Relaxed structures from a DFT study of InMe3 adsorbed on hydroxylated wurtzite ZnO(0001), with 5.6 bridging OH per nm²

They can include metastable forms and reference structures, such as a clean host or a free molecule. Learned potentials proposed many of the starting structures, and made any amorphous part.

A slab (C3H21InO54Zn48), relaxed in r2SCAN+rVV10 with the first 54 atoms held:
127
Lattice="11.174 0 0 -5.587 9.677 0 0 0 33" pbc="T T F"
H 0.863 1.576 5
H 6.45 1.576 5
H 0.863 4.802 5
H 6.45 4.801 5
H 0.863 8.027 5
H 6.45 8.027 5
O 0.86 1.577 5.964
O 6.447 1.577 5.964
O 3.672 3.197 5.997
O 9.259 3.197 5.997
O 0.86 4.803 5.964
O 6.447 4.803 5.964
O -1.915 6.423 5.997
O 3.672 6.423 5.997
O 0.86 8.028 5.964
O 6.447 8.029 5.964
O -1.915 9.648 5.997
O 3.672 9.649 5.997
Zn 4.475 1.585 6.592
Zn 10.062 1.585 6.592
Zn 1.898 3.19 6.626
Zn 7.486 3.19 6.626
Zn -1.112 4.81 6.592
Zn 4.475 4.81 6.592
Zn -3.688 6.416 6.626
Zn 1.899 6.416 6.626
Zn -1.112 8.036 6.592
Zn 4.475 8.036 6.592
Zn -3.688 9.642 6.626
Zn 1.898 9.642 6.626
O 4.606 1.587 8.586
O 10.193 1.587 8.586
O 1.752 3.179 8.559
O 7.339 3.179 8.559
O -0.981 4.812 8.586
O 4.606 4.812 8.586
O 1.752 6.405 8.559
O 7.339 6.405 8.559
O -0.981 8.038 8.586
O 4.606 8.038 8.586
O -3.836 9.63 8.559
O 1.752 9.63 8.559
Zn 3.638 3.2 9.166
Zn 9.225 3.2 9.166
Zn -1.949 6.425 9.166
Zn 3.638 6.425 9.166
Zn -1.949 9.651 9.166
Zn 3.638 9.651 9.166
Zn 0.864 1.565 9.272
Zn 6.451 1.565 9.272
Zn 0.864 4.791 9.272
Zn 6.451 4.79 9.272
Zn 0.864 8.016 9.272
Zn 6.451 8.016 9.272
O 3.59 3.154 11.14
O 9.177 3.246 11.14
O -1.974 6.406 11.133
O 3.624 6.445 11.147
O -1.98 9.618 11.12
O 3.636 9.659 11.129
O 0.886 1.563 11.22
O 6.439 1.575 11.223
O 6.415 4.746 11.195
O 6.467 8.018 11.204
O 0.906 8.053 11.224
O 0.874 4.813 11.288
Zn 10.143 1.624 11.69
Zn 4.529 4.784 11.717
Zn -1.014 8.027 11.711
Zn 4.543 1.538 11.78
Zn -1.05 4.821 11.816
Zn 7.341 6.364 11.813
Zn 4.589 8.059 11.77
Zn 7.411 0.007 11.899
Zn 1.792 3.154 11.915
Zn 7.357 3.176 11.942
Zn 1.818 6.458 11.902
Zn -3.781 9.614 11.915
O 10.148 1.745 13.604
O 4.397 4.76 13.642
O -0.945 7.945 13.634
O 4.45 1.44 13.711
O 7.28 6.219 13.74
O 4.642 8.105 13.717
O -1.025 4.907 13.823
O 7.504 0.063 13.872
O 7.327 3.16 13.903
O -3.803 9.589 13.873
O 1.743 3.153 13.966
O 1.839 6.509 13.961
Zn 0.851 4.851 14.222
Zn 9.394 0.079 14.345
Zn -2.061 6.5 14.316
Zn 3.793 6.471 14.34
Zn 0.732 1.463 14.417
Zn 3.69 3.096 14.392
Zn 9.198 3.257 14.441
Zn 0.824 8.195 14.415
Zn 6.198 4.725 14.539
Zn -1.901 9.452 14.541
Zn 6.256 1.566 14.589
Zn 6.491 7.872 14.557
O 5.303 3.159 15.694
O 5.346 6.402 15.698
O -2.826 7.849 15.69
O -0.075 9.568 15.698
O 10.69 0.54 15.844
H -0.373 6.527 16.074
O -1.313 3.138 16.267
H -1.128 2.184 16.373
H 1.363 6.441 16.468
H 5.396 9.591 16.513
H 1.87 2.043 16.618
H 5.164 3.14 16.645
H 2.734 3.603 16.617
H -2.711 7.713 16.634
H 5.25 6.324 16.651
H -0.047 9.454 16.652
C 0.356 6.201 16.824
C 2.035 2.971 17.178
In 0.165 4.096 17.552
H 0.171 6.812 17.713
H 2.52 2.698 18.119
C -0.791 3.939 19.498
H -1.765 4.429 19.478
H -0.942 2.892 19.767
H -0.187 4.406 20.277

A slab (C3H21InO54Zn48), relaxed in r2SCAN+rVV10 with the first 54 atoms held:
127
Lattice="11.174 0 0 -5.587 9.677 0 0 0 33" pbc="T T F"
H 0.863 1.576 5
H 6.45 1.576 5
H 0.863 4.802 5
H 6.45 4.801 5
H 0.863 8.027 5
H 6.45 8.027 5
O 0.86 1.577 5.964
O 6.447 1.577 5.964
O 3.672 3.197 5.997
O 9.259 3.197 5.997
O 0.86 4.803 5.964
O 6.447 4.803 5.964
O -1.915 6.423 5.997
O 3.672 6.423 5.997
O 0.86 8.028 5.964
O 6.447 8.029 5.964
O -1.915 9.648 5.997
O 3.672 9.649 5.997
Zn 4.475 1.585 6.592
Zn 10.062 1.585 6.592
Zn 1.898 3.19 6.626
Zn 7.486 3.19 6.626
Zn -1.112 4.81 6.592
Zn 4.475 4.81 6.592
Zn -3.688 6.416 6.626
Zn 1.899 6.416 6.626
Zn -1.112 8.036 6.592
Zn 4.475 8.036 6.592
Zn -3.688 9.642 6.626
Zn 1.898 9.642 6.626
O 4.606 1.587 8.586
O 10.193 1.587 8.586
O 1.752 3.179 8.559
O 7.339 3.179 8.559
O -0.981 4.812 8.586
O 4.606 4.812 8.586
O 1.752 6.405 8.559
O 7.339 6.405 8.559
O -0.981 8.038 8.586
O 4.606 8.038 8.586
O -3.836 9.63 8.559
O 1.752 9.63 8.559
Zn 3.638 3.2 9.166
Zn 9.225 3.2 9.166
Zn -1.949 6.425 9.166
Zn 3.638 6.425 9.166
Zn -1.949 9.651 9.166
Zn 3.638 9.651 9.166
Zn 0.864 1.565 9.272
Zn 6.451 1.565 9.272
Zn 0.864 4.791 9.272
Zn 6.451 4.79 9.272
Zn 0.864 8.016 9.272
Zn 6.451 8.016 9.272
O 3.576 3.208 11.126
O 9.179 3.186 11.13
O -2.012 6.406 11.126
O 3.591 6.429 11.131
O -1.989 9.646 11.123
O 0.898 1.58 11.23
O 6.45 1.607 11.214
O 0.89 4.802 11.229
O 6.476 4.802 11.23
O 0.863 7.995 11.215
O 6.485 8.023 11.23
O 3.585 9.646 11.162
Zn 4.536 1.596 11.693
Zn 10.173 1.603 11.686
Zn -1.025 4.808 11.689
Zn 4.561 4.807 11.69
Zn -1.051 8.018 11.693
Zn 4.585 8.011 11.686
Zn 1.7 9.639 11.854
Zn 1.785 3.197 11.976
Zn 7.376 3.197 11.963
Zn 1.789 6.407 11.965
Zn 7.371 6.407 11.977
Zn -3.791 9.64 11.954
O 10.165 1.547 13.648
O 4.52 1.608 13.615
O -1.041 4.784 13.61
O 4.546 4.833 13.611
O -1.069 8.008 13.615
O 4.577 8.068 13.648
O -3.748 9.643 13.93
O 1.701 9.642 13.859
Zn 3.582 9.647 13.908
O 1.803 3.208 13.978
O 7.418 3.171 13.954
O 1.828 6.437 13.957
O 7.388 6.402 13.981
Zn 3.724 3.226 14.345
Zn -1.866 6.39 14.344
Zn -1.843 9.646 14.316
Zn 9.318 3.18 14.351
Zn 3.73 6.436 14.354
Zn 0.738 1.569 14.613
Zn 6.255 1.601 14.57
Zn 0.689 4.803 14.589
Zn 6.278 4.808 14.587
Zn 0.665 8.009 14.571
Zn 6.323 8.043 14.617
O -0.33 3.156 15.714
O 5.349 3.247 15.68
O -0.247 6.373 15.682
O 5.255 6.467 15.718
O -0.243 9.647 15.679
O -5.348 9.65 15.978
H 3.419 1.68 16.433
H 4.951 9.654 16.384
H -2.183 7.946 16.481
H 5.157 3.242 16.622
H -0.435 6.385 16.625
H -0.43 9.648 16.622
H -0.445 3.144 16.669
H 5.139 6.482 16.672
H 2.032 2.653 16.974
H -3.575 7.005 17.054
C 2.72 1.85 17.256
C -2.881 7.809 17.313
In 1.631 0.002 17.738
H 3.303 2.195 18.115
H -2.297 7.483 18.179
H -0.517 0.945 19.201
H 5.049 8.852 19.24
C 0.108 0.054 19.299
H 0.553 0.073 20.295

A slab (C3H21InO54Zn48), relaxed in r2SCAN+rVV10 with the first 54 atoms held:
127
Lattice="11.174 0 0 -5.587 9.677 0 0 0 33" pbc="T T F"
H 0.863 1.576 5
H 6.45 1.576 5
H 0.863 4.802 5
H 6.45 4.801 5
H 0.863 8.027 5
H 6.45 8.027 5
O 0.86 1.577 5.964
O 6.447 1.577 5.964
O 3.672 3.197 5.997
O 9.259 3.197 5.997
O 0.86 4.803 5.964
O 6.447 4.803 5.964
O -1.915 6.423 5.997
O 3.672 6.423 5.997
O 0.86 8.028 5.964
O 6.447 8.029 5.964
O -1.915 9.648 5.997
O 3.672 9.649 5.997
Zn 4.475 1.585 6.592
Zn 10.062 1.585 6.592
Zn 1.898 3.19 6.626
Zn 7.486 3.19 6.626
Zn -1.112 4.81 6.592
Zn 4.475 4.81 6.592
Zn -3.688 6.416 6.626
Zn 1.899 6.416 6.626
Zn -1.112 8.036 6.592
Zn 4.475 8.036 6.592
Zn -3.688 9.642 6.626
Zn 1.898 9.642 6.626
O 4.606 1.587 8.586
O 10.193 1.587 8.586
O 1.752 3.179 8.559
O 7.339 3.179 8.559
O -0.981 4.812 8.586
O 4.606 4.812 8.586
O 1.752 6.405 8.559
O 7.339 6.405 8.559
O -0.981 8.038 8.586
O 4.606 8.038 8.586
O -3.836 9.63 8.559
O 1.752 9.63 8.559
Zn 3.638 3.2 9.166
Zn 9.225 3.2 9.166
Zn -1.949 6.425 9.166
Zn 3.638 6.425 9.166
Zn -1.949 9.651 9.166
Zn 3.638 9.651 9.166
Zn 0.864 1.565 9.272
Zn 6.451 1.565 9.272
Zn 0.864 4.791 9.272
Zn 6.451 4.79 9.272
Zn 0.864 8.016 9.272
Zn 6.451 8.016 9.272
O 3.583 3.187 11.129
O 9.188 3.197 11.124
O -1.994 6.435 11.131
O 3.603 6.411 11.122
O -2.008 9.642 11.123
O 3.566 9.642 11.134
O 0.869 1.578 11.226
O 6.477 1.581 11.24
O 0.889 4.784 11.222
O 6.478 4.819 11.225
O 0.889 8.02 11.241
O 6.459 8.025 11.225
Zn 4.55 1.572 11.681
Zn 10.135 1.571 11.702
Zn -1.024 4.818 11.68
Zn 4.563 4.795 11.684
Zn -1.031 8.047 11.708
Zn 4.55 8.036 11.696
Zn 7.385 3.214 11.916
Zn 1.8 6.388 11.918
Zn -3.818 9.641 11.938
Zn 1.779 3.175 11.962
Zn 7.377 6.431 11.959
Zn 1.773 9.637 11.966
O 4.546 1.552 13.608
O 10.067 1.56 13.629
O -1.042 4.834 13.603
O 4.555 4.766 13.612
O 4.493 8.028 13.622
O -1.023 8.086 13.642
O 7.414 3.255 13.924
O 1.841 6.344 13.913
O -3.838 9.643 13.914
O 1.8 3.159 13.965
O 7.408 6.451 13.959
O 1.723 9.643 14.023
Zn -1.849 3.218 14.311
Zn 3.713 3.166 14.313
Zn 3.741 6.384 14.326
Zn -1.853 6.451 14.331
Zn 6.318 1.667 14.419
Zn -1.948 9.643 14.359
Zn 3.683 9.623 14.383
Zn 0.749 7.92 14.464
Zn 0.65 1.558 14.582
Zn 0.687 4.777 14.578
Zn 6.29 4.832 14.556
Zn 6.249 8.041 14.573
O 5.304 3.072 15.7
O -0.301 3.206 15.689
O 5.308 6.373 15.685
O -0.251 6.458 15.652
O 5.299 9.631 15.698
O 4.54 0.179 16.105
H 4.553 1.137 16.239
H 2.157 7.801 16.432
H -0.43 3.23 16.641
H 5.174 6.383 16.637
H -0.362 6.555 16.604
H 2.496 9.545 16.625
H 5.151 9.592 16.648
H 5.31 3.132 16.662
C 2.085 8.657 17.116
H -2.045 7.353 17.885
In 0.057 9.142 17.884
H 2.731 8.424 17.97
H 6.425 2.066 18.416
C -1.214 7.5 18.581
H -0.686 6.55 18.702
H 4.684 1.917 18.751
C 5.656 1.428 18.86
H -1.643 7.755 19.552
H 5.867 1.36 19.929

A slab (C3H21InO54Zn48), relaxed in r2SCAN+rVV10 with the first 54 atoms held:
127
Lattice="11.174 0 0 -5.587 9.677 0 0 0 33" pbc="T T F"
H 0.863 1.576 5
H 6.45 1.576 5
H 0.863 4.802 5
H 6.45 4.801 5
H 0.863 8.027 5
H 6.45 8.027 5
O 0.86 1.577 5.964
O 6.447 1.577 5.964
O 3.672 3.197 5.997
O 9.259 3.197 5.997
O 0.86 4.803 5.964
O 6.447 4.803 5.964
O -1.915 6.423 5.997
O 3.672 6.423 5.997
O 0.86 8.028 5.964
O 6.447 8.029 5.964
O -1.915 9.648 5.997
O 3.672 9.649 5.997
Zn 4.475 1.585 6.592
Zn 10.062 1.585 6.592
Zn 1.898 3.19 6.626
Zn 7.486 3.19 6.626
Zn -1.112 4.81 6.592
Zn 4.475 4.81 6.592
Zn -3.688 6.416 6.626
Zn 1.899 6.416 6.626
Zn -1.112 8.036 6.592
Zn 4.475 8.036 6.592
Zn -3.688 9.642 6.626
Zn 1.898 9.642 6.626
O 4.606 1.587 8.586
O 10.193 1.587 8.586
O 1.752 3.179 8.559
O 7.339 3.179 8.559
O -0.981 4.812 8.586
O 4.606 4.812 8.586
O 1.752 6.405 8.559
O 7.339 6.405 8.559
O -0.981 8.038 8.586
O 4.606 8.038 8.586
O -3.836 9.63 8.559
O 1.752 9.63 8.559
Zn 3.638 3.2 9.166
Zn 9.225 3.2 9.166
Zn -1.949 6.425 9.166
Zn 3.638 6.425 9.166
Zn -1.949 9.651 9.166
Zn 3.638 9.651 9.166
Zn 0.864 1.565 9.272
Zn 6.451 1.565 9.272
Zn 0.864 4.791 9.272
Zn 6.451 4.79 9.272
Zn 0.864 8.016 9.272
Zn 6.451 8.016 9.272
O 9.214 0.024 11.127
O 9.215 3.135 11.127
O 3.59 3.222 11.139
O -1.994 6.388 11.135
O 3.593 6.448 11.135
O -1.998 9.615 11.139
O 0.917 1.575 11.241
O 6.403 1.575 11.195
O 0.89 4.838 11.23
O 6.452 4.791 11.231
O 0.865 8.035 11.23
O 6.477 7.989 11.231
Zn 4.506 1.58 11.711
Zn -1.028 4.769 11.684
Zn 4.54 4.833 11.727
Zn -1.047 8.003 11.726
Zn 4.559 8.068 11.684
Zn 10.209 1.58 11.833
Zn 7.384 3.151 11.84
Zn 1.796 9.676 11.839
Zn 1.778 3.212 11.95
Zn 1.797 6.447 11.942
Zn 7.384 6.38 11.942
Zn -3.809 9.615 11.95
O 4.402 1.577 13.645
O -1.046 4.668 13.602
O 4.54 8.165 13.602
O 4.519 4.921 13.678
O -1.069 7.912 13.677
O 7.361 0.08 13.793
O -0.849 1.577 13.793
O 7.366 3.075 13.794
O 1.785 3.354 13.934
O -3.802 9.477 13.935
O 7.396 6.268 13.982
O 1.809 6.564 13.981
Zn 9.237 0.045 14.375
Zn 9.241 3.111 14.376
Zn 3.68 3.257 14.358
Zn 6.338 4.635 14.377
Zn 0.731 4.928 14.432
Zn -1.842 6.268 14.393
Zn 3.745 6.565 14.394
Zn 6.317 7.903 14.433
Zn 0.75 8.195 14.377
Zn -1.907 9.575 14.357
Zn 6.205 1.578 14.488
Zn 0.888 1.577 14.723
O 5.329 3.269 15.627
O -0.261 9.56 15.629
O -0.496 5.738 15.863
O 5.089 7.096 15.864
O 9.314 3.174 16.327
O 3.7 9.652 16.327
H 2.807 1.57 16.449
C 1.71 1.585 16.524
H -0.182 6.348 16.537
H 5.402 6.485 16.537
H 5.324 3.224 16.588
H -1.321 3.947 16.557
H 4.246 8.885 16.557
H -0.275 9.594 16.59
H 1.42 0.716 17.119
H 1.443 2.48 17.093
H 6.43 1.562 17.187
In 9.102 1.576 17.752
C 6.966 1.615 18.134
H 6.684 2.538 18.646
H 6.663 0.772 18.757
H 0.093 0.62 19.133
H 0.174 2.382 19.114
C -0.496 1.532 19.227
H 10.236 1.561 20.224

A slab (H12O54Zn48), relaxed in r2SCAN+rVV10 with the first 54 atoms held:
114
Lattice="11.174 0 0 -5.587 9.677 0 0 0 29" pbc="T T F"
H 0.863 1.576 5
H 6.45 1.576 5
H 0.863 4.802 5
H 6.45 4.801 5
H 0.863 8.027 5
H 6.45 8.027 5
O 0.86 1.577 5.964
O 6.447 1.577 5.964
O 3.672 3.197 5.997
O 9.259 3.197 5.997
O 0.86 4.803 5.964
O 6.447 4.803 5.964
O -1.915 6.423 5.997
O 3.672 6.423 5.997
O 0.86 8.028 5.964
O 6.447 8.029 5.964
O -1.915 9.648 5.997
O 3.672 9.649 5.997
Zn 4.475 1.585 6.592
Zn 10.062 1.585 6.592
Zn 1.898 3.19 6.626
Zn 7.486 3.19 6.626
Zn -1.112 4.81 6.592
Zn 4.475 4.81 6.592
Zn -3.688 6.416 6.626
Zn 1.899 6.416 6.626
Zn -1.112 8.036 6.592
Zn 4.475 8.036 6.592
Zn -3.688 9.642 6.626
Zn 1.898 9.642 6.626
O 4.606 1.587 8.586
O 10.193 1.587 8.586
O 1.752 3.179 8.559
O 7.339 3.179 8.559
O -0.981 4.812 8.586
O 4.606 4.812 8.586
O 1.752 6.405 8.559
O 7.339 6.405 8.559
O -0.981 8.038 8.586
O 4.606 8.038 8.586
O -3.836 9.63 8.559
O 1.752 9.63 8.559
Zn 3.638 3.2 9.166
Zn 9.225 3.2 9.166
Zn -1.949 6.425 9.166
Zn 3.638 6.425 9.166
Zn -1.949 9.651 9.166
Zn 3.638 9.651 9.166
Zn 0.864 1.565 9.272
Zn 6.451 1.565 9.272
Zn 0.864 4.791 9.272
Zn 6.451 4.79 9.272
Zn 0.864 8.016 9.272
Zn 6.451 8.016 9.272
O 3.595 3.157 11.144
O 9.17 3.243 11.128
O -1.994 6.441 11.109
O -1.98 9.627 11.118
O 3.641 9.66 11.129
O 0.889 1.568 11.221
O 6.455 1.579 11.233
O 6.423 4.733 11.201
O 3.59 6.444 11.166
O 0.922 8.025 11.239
O 6.443 8.019 11.207
O 0.889 4.801 11.259
Zn 10.145 1.629 11.677
Zn -1.039 4.843 11.724
Zn 4.529 4.796 11.702
Zn -1.005 8.035 11.696
Zn 4.552 1.542 11.769
Zn 7.334 6.367 11.804
Zn 4.566 8.051 11.788
Zn 1.791 3.166 11.933
Zn -3.787 9.611 11.901
Zn 1.83 9.672 11.892
Zn 7.376 3.176 11.976
Zn 1.787 6.41 11.985
O 10.148 1.768 13.591
O 4.426 4.783 13.632
O -0.934 7.99 13.619
O 4.49 1.443 13.708
O -1.069 5.004 13.654
O 7.26 6.242 13.73
O 4.597 8.106 13.745
O 7.519 0.054 13.871
O -3.805 9.575 13.862
O 1.784 3.126 13.97
O 7.395 3.168 13.969
O 1.768 6.415 14.089
Zn 3.712 3.112 14.33
Zn -2.064 6.537 14.273
Zn 9.412 0.119 14.368
Zn 0.745 1.471 14.396
Zn -1.869 3.341 14.4
Zn 3.75 6.457 14.363
Zn 0.842 8.175 14.378
Zn 0.696 4.72 14.479
Zn 6.214 4.736 14.529
Zn 6.468 7.875 14.538
Zn -1.896 9.466 14.518
Zn 6.287 1.556 14.579
O 5.277 3.16 15.696
O 5.341 6.401 15.707
O -2.805 7.858 15.679
O -0.042 9.543 15.709
O 10.722 0.643 15.848
O -0.53 3.813 15.845
H -0.265 3.065 16.392
H 5.461 9.669 16.478
H -2.674 7.693 16.616
H 5.177 3.188 16.651
H 5.263 6.348 16.663
H -0.02 9.479 16.668

The free adsorbate (C3H9In), relaxed in r2SCAN+rVV10:
13
C3H9In
In 0.012 0.004 -0.006
C -0.177 1.923 -1
H -0.471 2.702 -0.296
H -0.955 1.856 -1.763
H 0.752 2.214 -1.489
C 1.503 -1.435 -0.645
H 2.237 -0.989 -1.315
H 1.012 -2.256 -1.171
H 2.019 -1.86 0.217
C -1.314 -0.483 1.641
H -0.901 -0.074 2.566
H -2.3 -0.042 1.495
H -1.418 -1.56 1.767
